Relaxed structures: Pm-3m YPt3(100) on R3m InSe(0001)

5 cells of YPt3(100) on 6 of InSe(0001), with [010] along [1-210]; the film is strained by +2.2% and −1.6% in the plane and −0.1% along its normal. The learned potential PET-MAD placed the film on the substrate, for up to three pairs of terminations. DFT then relaxed up to 6 Å on each side of the interface, with the rest of the substrate held and the rest of the film rigid, and the same atoms of each slab alone.

The interface (36 In, 45 Pt, 36 Se and 15 Y atoms), relaxed in r2SCAN+rVV10:
132
Lattice="4.022 0 0 0 20.8989 0 0 0 48" pbc="T T F"
Se 0.005 0.006 6.592
Se 2.016 3.489 6.592
Se 0.005 6.972 6.592
Se 2.016 10.455 6.592
Se 0.005 13.938 6.592
Se 2.016 17.422 6.592
In 0.005 2.328 7.865
In 2.016 5.812 7.865
In 0.005 9.295 7.865
In 2.016 12.778 7.865
In 0.005 16.261 7.865
In 2.016 19.744 7.865
In 0 2.322 10.661
In 2.011 5.805 10.661
In 0 9.288 10.661
In 2.011 12.772 10.661
In 0 16.255 10.661
In 2.011 19.738 10.661
Se 0 0 11.931
Se 2.011 3.483 11.931
Se 0 6.966 11.931
Se 2.011 10.45 11.931
Se 0 13.933 11.931
Se 2.011 17.416 11.931
Se 0 2.322 15.035
Se 2.011 5.805 15.035
Se 0 9.288 15.035
Se 2.011 12.772 15.035
Se 0 16.255 15.035
Se 2.011 19.738 15.035
In 2.011 1.161 16.305
In 0 4.644 16.305
In 2.011 8.127 16.305
In 0 11.611 16.305
In 2.011 15.094 16.305
In 0 18.577 16.305
In 2.011 1.161 19.093
In 0 4.644 19.093
In 2.011 8.127 19.093
In 0 11.611 19.093
In 2.011 15.094 19.093
In 0 18.577 19.093
Se 0 2.322 20.363
Se 2.011 5.805 20.363
Se 0 9.288 20.363
Se 2.011 12.772 20.363
Se 0 16.255 20.363
Se 2.011 19.738 20.363
Se 2.011 1.161 23.468
Se 0 4.644 23.468
Se 2.011 8.127 23.468
Se 0 11.611 23.468
Se 2.011 15.094 23.468
Se 0 18.577 23.468
In 2.012 3.477 24.705
In 4.019 6.974 24.712
In 4.015 13.925 24.725
In 2.015 17.42 24.73
In 4.021 0 24.763
In 2.016 10.456 24.769
In 2.041 3.45 27.476
In 0.062 6.98 27.492
In 0.009 13.838 27.522
In 1.971 17.488 27.541
In 0.055 0.004 27.615
In 1.946 10.384 27.626
Se 0 4.635 28.743
Se 1.989 15.096 28.747
Se 2.066 1.227 28.947
Se 2.114 8.017 28.937
Se 3.943 11.592 29.013
Se 0.002 18.556 28.994
Pt 3.192 0.337 31.103
Pt 1.133 2.443 31.13
Pt 3.261 4.623 31.117
Pt 1.166 6.778 31.126
Pt 3.211 8.879 31.115
Pt 1.277 10.919 31.103
Pt 3.229 13.049 31.066
Pt 1.161 15.069 31.091
Pt 3.252 17.091 31.066
Pt 1.284 19.203 31.12
Y 1.208 0.444 33.108
Pt 3.23 2.549 33.116
Y 1.224 4.616 33.086
Pt 3.236 6.682 33.119
Y 1.215 8.782 33.107
Pt 3.204 10.859 33.111
Y 1.22 12.959 33.078
Pt 3.277 15.055 33.084
Y 1.226 17.155 33.082
Pt 3.202 19.261 33.111
Pt 3.223 0.431 35.139
Pt 1.218 2.524 35.123
Pt 3.228 4.613 35.146
Pt 1.221 6.701 35.127
Pt 3.227 8.793 35.141
Pt 1.206 10.886 35.128
Pt 3.232 12.973 35.114
Pt 1.242 15.058 35.113
Pt 3.234 17.146 35.114
Pt 1.204 19.235 35.127
Pt 3.229 2.523 37.137
Pt 3.229 6.702 37.137
Pt 3.229 10.882 37.137
Pt 3.229 15.062 37.137
Pt 3.229 19.242 37.137
Y 1.217 0.43 37.159
Y 1.217 4.61 37.159
Y 1.217 8.79 37.159
Y 1.217 12.97 37.159
Y 1.217 17.15 37.159
Pt 3.227 0.433 39.226
Pt 1.218 2.521 39.206
Pt 3.227 4.612 39.226
Pt 1.218 6.701 39.206
Pt 3.227 8.792 39.226
Pt 1.218 10.881 39.206
Pt 3.227 12.972 39.226
Pt 1.218 15.06 39.206
Pt 3.227 17.152 39.226
Pt 1.218 19.24 39.206
Pt 3.226 2.521 41.094
Pt 3.226 6.7 41.094
Pt 3.226 10.88 41.094
Pt 3.226 15.06 41.094
Pt 3.226 19.24 41.094
Y 1.216 0.431 41.397
Y 1.216 4.61 41.397
Y 1.216 8.79 41.397
Y 1.216 12.97 41.397
Y 1.216 17.15 41.397

The strained slab of Pm-3m YPt3(100) alone (45 Pt and 15 Y atoms), relaxed in r2SCAN+rVV10:
60
Lattice="4.022 0 0 0 20.8989 0 0 0 24" pbc="T T F"
Pt 3.224 0.42 6.867
Pt 1.214 2.51 6.899
Pt 3.224 4.599 6.867
Pt 1.214 6.69 6.899
Pt 3.224 8.779 6.867
Pt 1.214 10.87 6.899
Pt 3.224 12.959 6.867
Pt 1.214 15.05 6.899
Pt 3.224 17.139 6.867
Pt 1.214 19.229 6.899
Y 1.214 0.42 8.808
Pt 3.225 2.51 8.847
Y 1.214 4.6 8.808
Pt 3.225 6.69 8.847
Y 1.214 8.78 8.808
Pt 3.225 10.87 8.847
Y 1.214 12.96 8.808
Pt 3.225 15.05 8.847
Y 1.214 17.14 8.808
Pt 3.225 19.23 8.847
Pt 3.225 0.421 10.874
Pt 1.214 2.511 10.852
Pt 3.225 4.601 10.874
Pt 1.214 6.691 10.852
Pt 3.225 8.781 10.874
Pt 1.214 10.87 10.852
Pt 3.225 12.961 10.874
Pt 1.214 15.05 10.852
Pt 3.225 17.141 10.874
Pt 1.214 19.23 10.852
Y 1.214 0.42 12.895
Pt 3.226 2.512 12.873
Y 1.214 4.6 12.895
Pt 3.226 6.692 12.873
Y 1.214 8.78 12.895
Pt 3.226 10.872 12.873
Y 1.214 12.96 12.895
Pt 3.226 15.052 12.873
Y 1.214 17.139 12.895
Pt 3.226 19.232 12.873
Pt 1.214 2.511 14.942
Pt 1.214 6.691 14.942
Pt 1.214 10.87 14.942
Pt 1.214 15.05 14.942
Pt 1.214 19.23 14.942
Pt 3.224 0.422 14.961
Pt 3.224 4.602 14.961
Pt 3.224 8.782 14.961
Pt 3.224 12.962 14.961
Pt 3.224 17.142 14.961
Pt 3.223 2.51 16.829
Pt 3.223 6.69 16.829
Pt 3.223 10.87 16.829
Pt 3.223 15.05 16.829
Pt 3.223 19.23 16.829
Y 1.213 0.42 17.132
Y 1.213 4.6 17.132
Y 1.213 8.78 17.132
Y 1.213 12.96 17.132
Y 1.213 17.139 17.132

The interface (36 In, 45 Pt, 36 Se and 15 Y atoms), relaxed in r2SCAN+rVV10:
132
Lattice="4.022 0 0 0 20.8989 0 0 0 48" pbc="T T F"
Se 0.005 0.006 6.604
Se 2.016 3.489 6.604
Se 0.005 6.972 6.604
Se 2.016 10.455 6.604
Se 0.005 13.938 6.604
Se 2.016 17.422 6.604
In 0.005 2.328 7.877
In 2.016 5.812 7.877
In 0.005 9.295 7.877
In 2.016 12.778 7.877
In 0.005 16.261 7.877
In 2.016 19.744 7.877
In 0 2.322 10.672
In 2.011 5.805 10.672
In 0 9.288 10.672
In 2.011 12.772 10.672
In 0 16.255 10.672
In 2.011 19.738 10.672
Se 0 0 11.943
Se 2.011 3.483 11.943
Se 0 6.966 11.943
Se 2.011 10.45 11.943
Se 0 13.933 11.943
Se 2.011 17.416 11.943
Se 0 2.322 15.047
Se 2.011 5.805 15.047
Se 0 9.288 15.047
Se 2.011 12.772 15.047
Se 0 16.255 15.047
Se 2.011 19.738 15.047
In 2.011 1.161 16.317
In 0 4.644 16.317
In 2.011 8.127 16.317
In 0 11.611 16.317
In 2.011 15.094 16.317
In 0 18.577 16.317
In 2.011 1.161 19.105
In 0 4.644 19.105
In 2.011 8.127 19.105
In 0 11.611 19.105
In 2.011 15.094 19.105
In 0 18.577 19.105
Se 0 2.322 20.375
Se 2.011 5.805 20.375
Se 0 9.288 20.375
Se 2.011 12.772 20.375
Se 0 16.255 20.375
Se 2.011 19.738 20.375
Se 2.011 1.161 23.479
Se 0 4.644 23.479
Se 2.011 8.127 23.479
Se 0 11.611 23.479
Se 2.011 15.094 23.479
Se 0 18.577 23.479
In 0 20.877 24.649
In 2.001 3.494 24.698
In 2.012 10.427 24.729
In 0.049 7.028 24.842
In 2.009 17.41 24.795
In 0.044 13.932 24.854
In 2.33 13.625 27.287
In 2.061 3.895 27.443
In 2.783 6.729 27.398
In 0.105 20.835 27.373
In 1.281 10.17 27.563
In 2.182 17.156 27.75
Se 2.114 1.275 28.349
Se 0.342 15.256 28.976
Se 0.739 7.886 29.092
Se 3.35 11.474 29.058
Se 0.169 18.909 29.187
Se 0.1 4.181 29.273
Y 2.179 13.655 31.149
Y 2.188 1.13 31.203
Y 2.177 5.34 31.217
Y 2.201 9.506 31.195
Y 2.188 17.816 31.219
Pt 0.16 7.414 31.446
Pt 0.2 11.587 31.369
Pt 0.166 15.743 31.353
Pt 0.178 19.961 31.416
Pt 0.183 3.167 31.481
Pt 0.178 1.101 33.305
Pt 0.181 5.33 33.321
Pt 2.209 7.415 33.341
Pt 0.183 9.516 33.311
Pt 2.163 11.595 33.288
Pt 0.167 13.667 33.265
Pt 2.193 15.731 33.301
Pt 0.181 17.799 33.295
Pt 2.191 19.907 33.33
Pt 2.188 3.222 33.356
Y 2.183 13.659 35.344
Y 2.19 1.117 35.358
Pt 0.179 3.217 35.379
Y 2.194 5.312 35.364
Pt 0.19 7.415 35.376
Y 2.19 9.506 35.358
Pt 0.163 11.584 35.364
Pt 0.181 15.736 35.364
Y 2.192 17.827 35.353
Pt 0.18 19.915 35.368
Pt 0.178 1.123 37.378
Pt 2.19 3.216 37.379
Pt 0.178 5.303 37.378
Pt 2.19 7.395 37.379
Pt 0.178 9.483 37.378
Pt 2.19 11.575 37.379
Pt 0.178 13.663 37.378
Pt 2.19 15.755 37.379
Pt 0.178 17.842 37.378
Pt 2.19 19.935 37.379
Y 2.191 1.126 39.428
Pt 0.178 3.216 39.403
Y 2.191 5.306 39.428
Pt 0.178 7.396 39.403
Y 2.191 9.486 39.428
Pt 0.178 11.576 39.403
Y 2.191 13.666 39.428
Pt 0.178 15.755 39.403
Y 2.191 17.845 39.428
Pt 0.178 19.935 39.403
Pt 0.179 1.123 41.38
Pt 2.187 3.216 41.365
Pt 0.179 5.303 41.38
Pt 2.187 7.396 41.365
Pt 0.179 9.483 41.38
Pt 2.187 11.576 41.365
Pt 0.179 13.663 41.38
Pt 2.187 15.755 41.365
Pt 0.179 17.843 41.38
Pt 2.187 19.935 41.365

The strained slab of Pm-3m YPt3(100) alone (45 Pt and 15 Y atoms), relaxed in r2SCAN+rVV10:
60
Lattice="4.022 0 0 0 20.8989 0 0 0 24" pbc="T T F"
Y 2.206 1.144 6.957
Y 2.206 5.324 6.957
Y 2.206 9.503 6.957
Y 2.206 13.683 6.957
Y 2.206 17.863 6.957
Pt 0.195 3.234 7.195
Pt 0.195 7.413 7.195
Pt 0.195 11.593 7.195
Pt 0.195 15.773 7.195
Pt 0.195 19.953 7.195
Pt 0.195 1.144 9.072
Pt 2.206 3.234 9.081
Pt 0.195 5.323 9.072
Pt 2.206 7.413 9.081
Pt 0.195 9.503 9.072
Pt 2.206 11.593 9.081
Pt 0.195 13.683 9.072
Pt 2.206 15.773 9.081
Pt 0.195 17.863 9.072
Pt 2.206 19.953 9.081
Y 2.206 1.144 11.11
Pt 0.195 3.233 11.109
Y 2.206 5.324 11.11
Pt 0.195 7.413 11.109
Y 2.206 9.503 11.11
Pt 0.195 11.593 11.109
Y 2.206 13.683 11.11
Pt 0.195 15.773 11.109
Y 2.206 17.863 11.11
Pt 0.195 19.952 11.109
Pt 0.195 1.142 13.131
Pt 2.207 3.234 13.132
Pt 0.195 5.322 13.131
Pt 2.207 7.414 13.132
Pt 0.195 9.502 13.131
Pt 2.207 11.594 13.132
Pt 0.195 13.681 13.131
Pt 2.207 15.774 13.132
Pt 0.195 17.861 13.131
Pt 2.207 19.953 13.132
Y 2.207 1.145 15.181
Pt 0.195 3.235 15.156
Y 2.207 5.325 15.181
Pt 0.195 7.415 15.156
Y 2.207 9.505 15.181
Pt 0.195 11.595 15.156
Y 2.207 13.685 15.181
Pt 0.195 15.774 15.156
Y 2.207 17.864 15.181
Pt 0.195 19.954 15.156
Pt 0.195 1.142 17.133
Pt 2.204 3.235 17.118
Pt 0.195 5.322 17.133
Pt 2.204 7.415 17.118
Pt 0.195 9.502 17.133
Pt 2.204 11.595 17.118
Pt 0.195 13.682 17.133
Pt 2.204 15.774 17.118
Pt 0.195 17.862 17.133
Pt 2.204 19.954 17.118
